Relaxed crystal structures

CuIn2S3Cl (R-3m), relaxed in r2SCAN:
{"group": "R-3m", "cell": {"a": 7.501, "c": 18.71}, "sites": [["Cu", "6c", 0, 0, 0.4179], ["In", "3a", 0, 0, 0], ["In", "9d", 0.5, 0, 0.5], ["S", "18h", 0.1596, 0.8404, 0.0887], ["Cl", "6c", 0, 0, 0.2549]]}

AgIn2Te3I (Cm), relaxed in r2SCAN:
{"group": "Cm", "cell": {"a": 14.857, "b": 4.473, "c": 8.002, "beta": 99.45}, "sites": [["In", "2a", 0, 0, 0], ["In", "2a", 0.7554, 0, 0.2379], ["Ag", "2a", 0.5006, 0, 0.5194], ["Te", "2a", 0.9452, 0, 0.3204], ["I", "2a", 0.698, 0, 0.5502], ["Te", "2a", 0.4285, 0, 0.8136], ["Te", "2a", 0.1943, 0, 0.0299]]}

Rb3In3Te4I4 (P222), relaxed in r2SCAN:
{"group": "P222", "cell": {"a": 9.068, "b": 8.8, "c": 7.491}, "sites": [["Rb", "1a", 0, 0, 0], ["Rb", "1d", 0, 0, 0.5], ["Rb", "1h", 0.5, 0.5, 0.5], ["In", "1c", 0, 0.5, 0], ["In", "1g", 0, 0.5, 0.5], ["In", "1b", 0.5, 0, 0], ["Te", "4u", 0.1661, 0.6699, 0.252], ["I", "4u", 0.3282, 0.1717, 0.227]]}

AgIn2S3Br (Imm2), relaxed in r2SCAN:
{"group": "Imm2", "cell": {"a": 7.972, "b": 7.67, "c": 11.039}, "sites": [["Ag", "2a", 0, 0, 0.39], ["Ag", "2b", 0, 0.5, 0.5425], ["In", "4d", 0, 0.2479, 0.9278], ["In", "4c", 0.2254, 0, 0.6941], ["Br", "4d", 0, 0.249, 0.2007], ["S", "4d", 0, 0.243, 0.6939], ["S", "4c", 0.2852, 0, 0.4672], ["S", "4c", 0.2254, 0, 0.9275]]}

AgIn2S3Cl (Imm2), relaxed in r2SCAN:
{"group": "Imm2", "cell": {"a": 7.909, "b": 7.633, "c": 10.878}, "sites": [["Ag", "2a", 0, 0, 0.392], ["Ag", "2b", 0, 0.5, 0.5654], ["In", "4d", 0, 0.2491, 0.9511], ["In", "4c", 0.2273, 0, 0.7147], ["Cl", "4d", 0, 0.2619, 0.2178], ["S", "4d", 0, 0.2429, 0.715], ["S", "4c", 0.2817, 0, 0.4853], ["S", "4c", 0.2263, 0, 0.9504]]}
